Relaxed crystal structures

SnTe (Pnma), relaxed in HSE06+D3:
{"group": "Pnma", "cell": {"a": 11.777, "b": 4.349, "c": 4.615}, "sites": [["Sn", "4c", 0.1114, 0.25, 0.0812], ["Te", "4c", 0.3581, 0.25, 0.0092]]}

PbSe (Fm-3m), relaxed in HSE06+D3:
{"group": "Fm-3m", "cell": {"a": 6.066}, "sites": [["Pb", "4a", 0, 0, 0], ["Se", "4b", 0.5, 0.5, 0.5]]}
